Relaxed structures from a DFT study of the aqueous equilibrium [MoF(OH)3(H2O)2] ⇌ [MoF(OH)4(H2O)]⁻ + H⁺

They can include metastable forms and fragments. Learned potentials proposed many of the starting structures.

A dissolved species (1 F, 5 H, 1 Mo and 4 O atoms, triplet), relaxed in B3LYP-D4 in a continuum of water:
11
pbc="F F F"
Mo -0.512 0.075 0.562
F -1.841 0.121 2.027
O -1.747 0.91 -0.639
O -0.429 -1.835 0.651
O 0.968 0.074 -1.069
O 0.716 1.128 1.588
H 1.567 1.347 1.17
H 0.697 -0.349 -1.902
H 1.845 -0.289 -0.859
H 0.171 -2.266 0.017
H -1.435 1.085 -1.545

A dissolved species (1 F, 7 H, 1 Mo and 5 O atoms, triplet), relaxed in B3LYP-D4 in a continuum of water:
14
pbc="F F F"
Mo -0.341 0.006 0.604
F -0.414 1.074 2.272
O -1.363 1.362 -0.373
O 1.312 1.461 -0.123
O 1.303 -0.946 1.078
O -1.708 -1.144 1.306
O -0.264 -1.223 -1.22
H -1.569 1.184 -1.305
H 2.143 1.048 -0.407
H 1.035 2.042 -0.85
H 1.848 -0.551 1.779
H -1.984 -1.873 0.723
H -0.603 -0.836 -2.046
H 0.605 -1.603 -1.437

A dissolved species (1 F, 7 H, 1 Mo and 5 O atoms, triplet), relaxed in B3LYP-D4 in a continuum of water:
14
pbc="F F F"
Mo 0.491 0.272 0.52
F 0.963 0.364 2.444
O 2.058 1.297 0.098
O -0.026 0.213 -1.618
O 1.144 -1.571 0.397
O -0.891 1.645 0.728
O -1.375 -0.967 1.119
H 2.195 1.489 -0.845
H 0.296 -0.548 -2.132
H -0.969 0.304 -1.839
H 1.118 -1.999 -0.474
H -1.366 1.927 -0.071
H -1.408 -1.87 0.763
H -2.23 -0.558 0.908

A dissolved species (1 F, 7 H, 1 Mo and 5 O atoms, singlet), relaxed in B3LYP-D4 in a continuum of water:
14
pbc="F F F"
Mo -0.832 0.419 -0.112
F -1.156 0.146 -2.083
O 0.991 -1.109 -0.599
O -1.778 -1.314 0.191
O -0.029 0.038 1.876
O 0.825 1.687 -0.793
O -1.857 1.682 0.364
H -2.271 -1.6 -0.595
H 1.882 -0.786 -0.392
H -0.289 -0.795 2.306
H 0.911 0.173 2.078
H 1.691 1.688 -0.354
H 0.999 1.73 -1.749
H 0.912 -1.958 -0.136

A dissolved species (1 F, 5 H, 1 Mo and 4 O atoms, singlet), relaxed in B3LYP-D4 in a continuum of water:
11
pbc="F F F"
Mo 0.512 -0.513 -0.046
F 0.106 -1.353 -1.826
O 0.417 1.258 -1.223
O -0.795 -1.844 0.635
O 2.102 -0.856 0.415
O -0.315 0.647 1.529
H 0.279 1.222 -2.186
H 0.082 2.114 -0.906
H -0.951 -2.548 -0.016
H -0.96 0.27 2.153
H -0.478 1.603 1.472

A dissolved species (1 F, 7 H, 1 Mo and 5 O atoms, singlet), relaxed in B3LYP-D4 in a continuum of water:
14
pbc="F F F"
Mo -0.874 0.311 -0.156
F -1.11 -0.073 -2.12
O 1.122 -1.025 -0.529
O -1.632 -1.503 0.196
O -0.087 0.112 1.866
O 0.658 1.734 -0.829
O -2.048 1.471 0.233
H -2.06 -1.876 -0.591
H 1.142 -1.84 -0.002
H -0.267 -0.716 2.343
H 0.826 0.363 2.079
H 1.502 1.843 -0.361
H 0.862 1.78 -1.779
H 1.967 -0.582 -0.349

A dissolved species with 12 outer waters (1 F, 31 H, 1 Mo and 17 O atoms, triplet), relaxed in B3LYP-D4 in a continuum of water:
50
pbc="F F F"
Mo -0.824 -0.517 0.201
F -1.188 0.061 2.105
O -2.045 0.895 -0.422
O 0.646 1.232 -0.109
O 0.892 -1.34 0.731
O -2.009 -1.985 0.482
O -0.485 -1.099 -1.842
H -2.099 1.037 -1.384
H 1.566 0.936 -0.18
H 0.495 1.852 -0.878
H 1.132 -1.287 1.691
H -1.989 -2.725 -0.18
H -0.736 -0.394 -2.5
H 0.398 -1.471 -2.123
O 1.653 -1.246 3.368
H 2.467 -1.757 3.49
H 1.888 -0.32 3.627
O 2.128 1.377 4.047
H 1.443 1.819 3.485
H 2.977 1.707 3.715
O -1.315 0.978 -3.278
H -0.723 1.736 -3.049
H -1.46 1.013 -4.235
O -1.337 4.819 -1.149
H -0.867 5.589 -0.795
H -1.663 4.32 -0.351
O -2.202 3.261 0.889
H -2.191 2.389 0.412
H -1.473 3.171 1.534
O 3.283 -1.179 -0.508
H 2.421 -1.189 -0.01
H 3.582 -0.257 -0.492
O 1.864 -2.145 -2.581
H 2.529 -1.725 -1.976
H 2.179 -2.008 -3.486
O -1.662 -4.18 -1.108
H -1.751 -4.006 -2.057
H -0.688 -4.128 -0.929
O 0.236 2.899 -2.164
H 1.037 3.27 -2.565
H -0.297 3.674 -1.831
O 0.112 2.355 2.443
H 0.507 2.234 1.556
H -0.433 1.536 2.51
O 0.981 -3.854 -0.469
H 0.944 -3.018 0.055
H 1.361 -3.557 -1.318
O -3.07 -2.73 2.889
H -3.522 -3.57 2.725
H -2.694 -2.472 2.011

A dissolved species with 12 outer waters (1 F, 31 H, 1 Mo and 17 O atoms, triplet), relaxed in B3LYP-D4 in a continuum of water:
50
pbc="F F F"
Mo -0.1 0.517 0.811
F -0.157 1.373 2.63
O -1.676 1.591 0.268
O 1.003 2.309 -0.043
O 1.756 -0.052 0.999
O -0.964 -1.072 1.517
O -0.082 -0.373 -1.165
H -2.09 1.358 -0.578
H 1.381 2.071 -0.921
H 0.441 3.108 -0.164
H 2.307 0.439 1.659
H -0.72 -1.883 1.019
H -0.989 -0.414 -1.594
H 0.548 0.092 -1.78
O -1.8 -4.599 -1.421
H -2.62 -4.391 -0.904
H -2.009 -4.351 -2.334
O -3.501 -1.286 0.461
H -4.16 -0.723 0.895
H -2.655 -1.142 0.953
O -2.579 -0.481 -1.999
H -3.012 -0.804 -1.171
H -2.8 -1.13 -2.684
O 3.413 -0.759 -1.007
H 2.831 -0.541 -0.231
H 3.207 -1.702 -1.205
O 2.701 -3.455 -1.364
H 2.591 -3.72 -2.29
H 1.781 -3.405 -1.003
O 3.288 1.344 2.816
H 3.166 2.313 2.649
H 4.237 1.185 2.698
O -3.946 -3.978 0.153
H -3.865 -3.003 0.295
H -4.814 -4.103 -0.26
O 0.123 4.043 2.771
H -0.003 3.067 2.797
H -0.291 4.298 1.921
O 0.172 -3.03 -0.339
H -0.53 -3.587 -0.759
H 0.124 -2.164 -0.795
O 2.826 4.018 2.384
H 1.842 4.083 2.5
H 2.976 4.208 1.445
O 1.885 0.999 -2.32
H 2.574 0.353 -1.999
H 2.08 1.192 -3.249
O -0.987 4.172 0.19
H -1.45 3.291 0.203
H -1.454 4.724 -0.454

A dissolved species with 12 outer waters (1 F, 29 H, 1 Mo and 16 O atoms, triplet), relaxed in B3LYP-D4 in a continuum of water:
47
pbc="F F F"
Mo -0.671 1.829 0.101
F -1.361 2.951 1.599
O -1.429 3.009 -1.175
O -1.725 0.356 0.725
O 0.181 0.604 -1.466
O 1.135 2.099 0.739
H 1.845 1.678 0.224
H -0.439 0.296 -2.19
H 0.64 -0.221 -1.114
H -1.631 -0.521 0.278
H -1.293 2.834 -2.144
O -3.253 -1.572 -2.01
H -3.62 -2.356 -2.444
H -2.631 -1.918 -1.323
O -1.394 -2.268 -0.154
H -0.427 -2.159 -0.307
H -1.482 -2.664 0.747
O 1.243 -1.553 -0.433
H 1.521 -1.327 0.493
H 2.008 -1.993 -0.872
O 1.702 2.581 3.364
H 2.542 2.137 3.555
H 1.529 2.402 2.406
O 3.368 -2.788 -1.675
H 3.081 -3.454 -2.32
H 3.903 -2.166 -2.193
O -1.617 -3.137 2.467
H -0.959 -3.805 2.713
H -1.292 -2.296 2.866
O -0.742 -0.616 3.112
H -1.155 -0.182 2.329
H -0.666 0.09 3.8
O -1.021 2.579 -3.87
H -1.276 1.633 -3.861
H -0.042 2.558 -3.784
O -0.356 1.492 4.81
H 0.413 1.898 4.335
H -0.023 1.273 5.693
O -1.451 -0.165 -3.427
H -1.015 -0.771 -4.045
H -2.169 -0.698 -2.987
O 1.677 2.325 -3.1
H 2.274 1.826 -3.676
H 1.313 1.662 -2.473
O 1.804 -0.819 2.125
H 2.066 0.112 2.044
H 0.894 -0.775 2.517

A dissolved species with 12 outer waters (1 F, 29 H, 1 Mo and 16 O atoms, triplet), relaxed in B3LYP-D4 in a continuum of water:
47
pbc="F F F"
Mo 0.122 1.755 0.847
F -0.366 2.449 2.647
O -1.272 2.766 0.017
O -0.103 -0.061 1.433
O 0.659 0.958 -1.109
O 1.883 2.523 0.995
H 2.427 2.446 0.191
H -0.171 0.744 -1.644
H 1.078 0.059 -0.988
H 0.281 -0.734 0.819
H -1.255 2.864 -0.972
O -1.513 0.203 -2.412
H -1.348 -0.769 -2.4
H -2.239 0.354 -1.755
O -2.638 -3.247 -0.155
H -2.314 -3.995 0.369
H -2.659 -2.48 0.475
O -2.68 -1.035 1.417
H -3.107 -1.041 2.305
H -1.767 -0.683 1.545
O 3.527 -2.768 0.088
H 4.048 -3.073 -0.67
H 4.042 -2.012 0.469
O -3.891 -1.021 3.902
H -4.824 -0.759 3.848
H -3.908 -1.896 4.321
O 1.179 -1.547 -0.514
H 2.012 -2.062 -0.367
H 0.583 -2.053 -1.11
O -1.215 3.1 -2.732
H -1.384 2.17 -2.97
H -0.24 3.196 -2.826
O 3.364 0.967 2.77
H 2.846 1.577 2.196
H 3.908 1.545 3.326
O 1.589 3.111 -2.603
H 2.07 2.836 -3.399
H 1.456 2.287 -2.086
O 4.892 -0.666 1.184
H 4.345 -0.057 1.743
H 5.283 -0.096 0.504
O -3.37 0.842 -0.476
H -2.804 1.587 -0.188
H -3.23 0.16 0.224
O -0.885 -2.483 -2.071
H -0.878 -3.131 -2.791
H -1.534 -2.827 -1.399

A dissolved species (1 F, 4 H, 1 Mo and 4 O atoms, charge -1, triplet), relaxed in B3LYP-D4 in a continuum of water:
10
pbc="F F F"
Mo -0.248 -0.314 0.309
F -1.321 -1.329 1.725
O -1.86 0.615 -0.199
O 0.847 0.425 1.714
O 0.219 -1.986 -0.529
O 0.848 0.627 -1.143
H -1.733 1.248 -0.926
H 1.55 1.015 1.394
H 0.783 -1.888 -1.315
H 0.916 1.587 -1.031

A dissolved species (1 F, 6 H, 1 Mo and 5 O atoms, charge -1, triplet), relaxed in B3LYP-D4 in a continuum of water:
13
pbc="F F F"
Mo -0.565 0.201 0.01
F -1.504 1.935 -0.553
O 1.37 1.037 -1.023
O 0.327 1.173 1.478
O -2.218 -0.37 0.831
O -0.723 -0.49 -1.831
O 0.387 -1.549 0.495
H 2.111 1.164 -0.408
H 1.71 0.47 -1.734
H 0.921 0.643 2.033
H -2.163 -1.248 1.246
H -0.354 -1.38 -1.953
H 0.699 -1.586 1.411

A dissolved species (1 F, 4 H, 1 Mo and 4 O atoms, charge -1, triplet), relaxed in B3LYP-D4 in a continuum of water:
10
pbc="F F F"
Mo -0.178 -0.212 0.175
F -1.006 -1.314 1.691
O -1.917 0.534 -0.196
O 0.993 0.629 1.457
O 0.343 -1.851 -0.696
O 0.656 0.886 -1.337
H -1.903 1.192 -0.913
H 0.848 0.312 2.365
H 0.849 -1.704 -1.514
H 1.314 1.528 -1.033

A dissolved species (1 F, 6 H, 1 Mo and 5 O atoms, charge -1, triplet), relaxed in B3LYP-D4 in a continuum of water:
13
pbc="F F F"
Mo -0.611 0.198 0.114
F -1.594 1.927 -0.385
O 1.285 1.011 -0.983
O 0.33 1.194 1.538
O -2.202 -0.435 1.001
O -0.863 -0.437 -1.742
O 0.342 -1.544 0.631
H 2.06 1.134 -0.411
H 1.584 0.462 -1.726
H 0.961 0.653 2.04
H -2.108 -1.314 1.405
H -0.473 -1.31 -1.905
H 1.288 -1.539 0.425

A dissolved species (1 F, 4 H, 1 Mo and 4 O atoms, charge -1, triplet), relaxed in B3LYP-D4 in a continuum of water:
10
pbc="F F F"
Mo 0.081 -0.03 0.031
F -1.471 0.633 1.202
O 0.054 1.676 -0.87
O 1.147 -0.277 1.621
O 1.666 -0.696 -1.062
O -1.077 -1.435 -0.606
H 0.679 -0.044 2.441
H -1.968 -1.397 -0.215
H -0.628 2.277 -0.524
H 1.518 -0.708 -2.019

A dissolved species (1 F, 6 H, 1 Mo and 5 O atoms, charge -1, triplet), relaxed in B3LYP-D4 in a continuum of water:
13
pbc="F F F"
Mo -0.2 -0.145 -0.241
F 0.051 -1.88 0.689
O -0.419 -0.763 -2.06
O -2.247 -0.219 -0.039
O 1.863 -0.051 -0.417
O -0.163 0.4 2.002
O -0.145 1.795 -0.386
H -2.72 -0.362 -0.872
H 0.423 -0.907 -2.524
H 0.217 -0.302 2.555
H 2.28 -0.912 -0.272
H 0.724 2.141 -0.649
H 0.338 1.205 2.214

A dissolved species (1 F, 4 H, 1 Mo and 4 O atoms, charge -1, triplet), relaxed in B3LYP-D4 in a continuum of water:
10
pbc="F F F"
Mo -0.038 -0.066 -0.134
F -0.295 0.111 -2.162
O -0.537 -1.925 -0.257
O 1.793 0.49 -0.372
O -1.389 1.289 0.118
O 0.216 -0.328 1.874
H -0.779 -2.197 -1.16
H 2.004 0.702 -1.298
H -1.561 1.486 1.055
H 0.587 0.438 2.336

A dissolved species (1 F, 4 H, 1 Mo and 4 O atoms, charge -1, singlet), relaxed in B3LYP-D4 in a continuum of water:
10
pbc="F F F"
Mo 0.589 -0.106 0.224
F 0.803 0.784 2.044
O 2.101 -0.852 -0.077
O 0.265 1.769 -0.418
O -0.864 -1.153 1.132
O -0.502 -0.64 -1.562
H 0.456 2.412 0.286
H -0.856 -1.001 2.092
H -1.253 -1.255 -1.508
H -0.739 0.041 -2.214

A dissolved species (1 F, 4 H, 1 Mo and 4 O atoms, charge -1, singlet), relaxed in B3LYP-D4 in a continuum of water:
10
pbc="F F F"
Mo 0.216 -0.453 0.244
F 0.892 -0.582 -1.661
O 1.07 -1.224 1.51
O -1.195 -1.752 -0.387
O 1.139 1.508 0.1
O -1.357 0.631 0.86
H -0.873 -2.29 -1.128
H 0.633 2.302 0.344
H 1.661 1.737 -0.688
H -2.185 0.124 0.805

A dissolved species (1 F, 4 H, 1 Mo and 4 O atoms, charge -1, singlet), relaxed in B3LYP-D4 in a continuum of water:
10
pbc="F F F"
Mo 0.624 -0.063 0.37
F 0.967 0.924 2.124
O 2.093 -0.904 0.108
O 0.404 1.788 -0.366
O -0.847 -0.948 1.426
O -0.48 -0.618 -1.398
H 0.629 2.45 0.309
H -1.489 -1.446 0.896
H -1.237 -1.228 -1.382
H -0.663 0.044 -2.087

A dissolved species (1 F, 4 H, 1 Mo and 4 O atoms, charge -1, singlet), relaxed in B3LYP-D4 in a continuum of water:
10
pbc="F F F"
Mo -0.448 -0.327 -0.372
F -1.877 0.058 1.011
O 1.07 0.906 -0.854
O 0.626 -0.782 1.462
O -0.433 -1.815 -1.214
O -1.519 0.938 -1.532
H 0.129 -0.755 2.298
H -0.936 1.449 -2.119
H 1.513 -0.431 1.65
H 1.874 0.759 -0.332

A dissolved species (1 F, 4 H, 1 Mo and 4 O atoms, charge -1, singlet), relaxed in B3LYP-D4 in a continuum of water:
10
pbc="F F F"
Mo 0.647 -0.081 0.528
F 1.746 1.234 1.651
O 1.413 -1.557 0.936
O 1.34 1.022 -1.004
O -0.855 -0.808 -0.842
O -0.876 0.607 1.65
H -0.801 -0.695 -1.806
H -1.76 0.323 1.37
H -1.799 -0.868 -0.616
H 0.946 0.822 -1.868

A dissolved species (1 F, 6 H, 1 Mo and 5 O atoms, charge -1, singlet), relaxed in B3LYP-D4 in a continuum of water:
13
pbc="F F F"
Mo 0.254 -0.177 -0.593
F 1.34 -1.724 -1.388
O -1.224 -0.351 -1.481
O -0.636 1.633 0.442
O 1.383 1.096 -1.684
O -0.654 -1.785 0.863
O 1.556 -0.087 0.984
H -1.563 -1.6 1.148
H -0.802 2.396 -0.135
H -0.695 -2.67 0.464
H 1.241 -0.259 1.882
H 1.259 2.027 -1.441
H -1.459 1.5 0.939

A dissolved species (1 F, 4 H, 1 Mo and 4 O atoms, charge -1, triplet), relaxed in B3LYP-D4 in a continuum of water:
10
pbc="F F F"
Mo -0.119 -0.235 0.19
F -1.011 -1.329 1.676
O -1.825 0.584 -0.182
O 1.021 0.556 1.529
O 0.397 -1.867 -0.698
O 0.802 0.791 -1.319
H -1.791 1.246 -0.894
H 0.831 0.22 2.423
H 0.916 -1.722 -1.508
H 0.778 1.754 -1.217

A dissolved species with 12 outer waters (1 F, 28 H, 1 Mo and 16 O atoms, charge -1, triplet), relaxed in B3LYP-D4 in a continuum of water:
46
pbc="F F F"
Mo -0.347 -0.649 -0.277
F -1.657 -1.924 0.678
O -1.789 0.62 -0.425
O 0.784 -0.62 1.298
O -0.09 -2.009 -1.594
O 0.94 0.607 -1.268
H -1.599 1.482 -0.879
H 0.453 -1.111 2.095
H 0.577 -1.867 -2.316
H 1.022 1.497 -0.872
O -1.284 3.097 -1.484
H -1.947 3.715 -1.142
H -0.467 3.281 -0.965
O -0.084 -1.783 3.636
H -1.019 -1.466 3.565
H 0.299 -1.284 4.373
O -1.97 1.721 2.232
H -1.016 1.86 2.416
H -1.976 1.417 1.301
O 1.787 -1.671 -3.592
H 1.386 -0.826 -3.899
H 2.485 -1.373 -2.964
O 1.044 3.206 -0.044
H 1.82 3.779 -0.124
H 1.051 2.849 0.879
O 3.312 -1.667 0.922
H 2.425 -1.267 1.094
H 3.907 -1.232 1.551
O 0.842 1.897 2.325
H 1.451 1.983 3.073
H 0.94 0.969 1.99
O 3.365 -0.466 -1.632
H 2.494 -0.003 -1.477
H 3.499 -0.957 -0.792
O -2.608 -0.919 2.949
H -2.424 0.039 2.812
H -2.36 -1.324 2.083
O -4.402 0.09 0.287
H -4.287 -0.269 1.18
H -3.479 0.278 -0.008
O 0.498 0.793 -3.883
H 1.035 1.522 -4.225
H 0.641 0.805 -2.89
O -1.354 -4.423 -1.741
H -1.012 -4.846 -2.543
H -0.888 -3.552 -1.7

A dissolved species with 12 outer waters (1 F, 28 H, 1 Mo and 16 O atoms, charge -1, triplet), relaxed in B3LYP-D4 in a continuum of water:
46
pbc="F F F"
Mo 0.312 -0.347 1.122
F -0.94 -0.99 2.637
O -1.118 0.754 0.493
O 1.52 0.386 2.43
O 0.469 -2.179 0.524
O 1.564 0.172 -0.416
H -0.981 1.249 -0.358
H 1.232 0.267 3.365
H 1.069 -2.312 -0.23
H 1.862 1.107 -0.407
O 2.526 2.829 -0.258
H 3.171 3.023 -0.954
H 3.067 2.566 0.531
O -3.688 -0.112 0.058
H -3.643 -1.078 -0.142
H -2.767 0.146 0.304
O -5.428 3.483 -2.121
H -6.28 3.169 -1.783
H -4.862 2.676 -2.158
O 0.207 -0.195 4.877
H -0.345 -0.596 4.162
H 0.604 -0.946 5.342
O -1.552 -3.96 0.807
H -0.775 -3.354 0.698
H -1.268 -4.808 0.433
O 5.536 -0.038 0.9
H 4.915 -0.543 0.313
H 6.169 0.379 0.297
O 3.687 -1.394 -0.57
H 3.894 -1.487 -1.511
H 2.882 -0.793 -0.535
O 3.773 1.846 1.959
H 2.981 1.298 2.181
H 4.432 1.2 1.612
O -3.637 -2.815 -0.534
H -3.48 -2.947 -1.481
H -2.873 -3.258 -0.084
O -1.049 1.966 -1.969
H -0.516 1.273 -2.424
H -1.986 1.748 -2.175
O 0.56 -0.121 -2.849
H 0.991 -0.053 -1.945
H 1.259 0.1 -3.482
O -3.752 1.283 -2.251
H -3.788 0.719 -1.427
H -3.955 0.683 -2.985

A dissolved species with 12 outer waters (1 F, 30 H, 1 Mo and 17 O atoms, charge -1, triplet), relaxed in B3LYP-D4 in a continuum of water:
49
pbc="F F F"
Mo -0.645 -0.66 0.832
F -1.91 0.586 -0.21
O 1.181 0.174 -0.25
O -0.141 0.903 1.983
O -2.168 -1.332 1.804
O -0.603 -1.839 -0.732
O 0.642 -1.905 1.875
H 1.279 1.133 -0.147
H 1.296 -0.009 -1.224
H 0.587 0.699 2.607
H -1.953 -2.026 2.467
H 0.115 -2.51 -0.716
H 1.145 -2.481 1.268
O -2.097 2.338 3.211
H -1.375 1.817 2.772
H -2.155 3.156 2.696
O 0.41 3.379 0.984
H 1.375 3.451 0.923
H 0.242 2.482 1.377
O 3.387 -2.057 -2.059
H 4.094 -1.601 -1.579
H 2.803 -1.337 -2.398
O 1.189 2.497 -3.22
H 0.465 2.564 -2.546
H 1.906 3.05 -2.877
O 1.562 -0.188 -2.893
H 1.539 0.779 -3.102
H 0.673 -0.535 -3.164
O 1.952 -0.306 3.533
H 2.815 -0.078 3.157
H 1.572 -0.993 2.912
O -0.974 -1.08 -3.301
H -1.449 -0.222 -3.35
H -0.956 -1.339 -2.342
O -0.94 -3.203 3.557
H -0.245 -2.817 2.947
H -1.063 -4.115 3.255
O -2.198 1.455 -3.643
H -1.764 2.081 -3.034
H -1.957 1.767 -4.528
O -0.847 2.685 -1.382
H -0.379 3.098 -0.618
H -1.235 1.867 -0.981
O 1.712 -3.391 -0.357
H 2.367 -2.957 -0.961
H 1.818 -4.344 -0.49
O -4.099 0.434 2.692
H -3.478 -0.251 2.351
H -3.497 1.182 2.902

A dissolved species with 12 outer waters (1 F, 30 H, 1 Mo and 17 O atoms, charge -1, triplet), relaxed in B3LYP-D4 in a continuum of water:
49
pbc="F F F"
Mo -0.954 -0.39 0.772
F -2.132 1.301 0.478
O 0.645 0.465 -0.589
O 0.09 0.613 2.116
O -2.366 -1.117 1.863
O -1.574 -1.041 -0.996
O 0.242 -2.05 1.034
H 1.5 0.75 -0.19
H 0.871 -0.078 -1.384
H 0.904 0.157 2.412
H -2.235 -2.051 2.117
H -1.13 -1.851 -1.297
H 1.072 -1.841 1.5
O -1.591 -4.921 -0.798
H -1.45 -5.88 -0.814
H -1.571 -4.675 0.16
O 0.668 -3.307 -1.285
H -0.086 -3.937 -1.288
H 0.586 -2.85 -0.4
O -0.906 3.591 -0.27
H -0.678 3.396 -1.209
H -1.391 2.787 0.024
O 2.929 1.42 0.613
H 2.395 2.182 0.958
H 3.639 1.798 0.074
O 2.592 -0.794 2.244
H 3.178 -0.825 3.014
H 2.903 -0.035 1.701
O -1.418 -3.939 1.781
H -0.678 -3.29 1.582
H -1.091 -4.509 2.493
O 1.193 -1.114 -2.777
H 0.997 -1.986 -2.342
H 2.117 -1.164 -3.066
O 1.026 3.072 1.617
H 0.43 3.377 0.888
H 0.623 2.198 1.88
O 1.153 4.799 3.741
H 2.091 5.018 3.835
H 1.116 4.181 2.969
O -1.2 0.343 -3.282
H -1.452 -0.083 -2.42
H -0.343 -0.091 -3.46
O -3.783 1.596 -1.639
H -3.229 1.444 -2.419
H -3.174 1.456 -0.879
O -0.396 2.942 -2.92
H -0.688 2.001 -3.036
H 0.555 2.931 -3.108
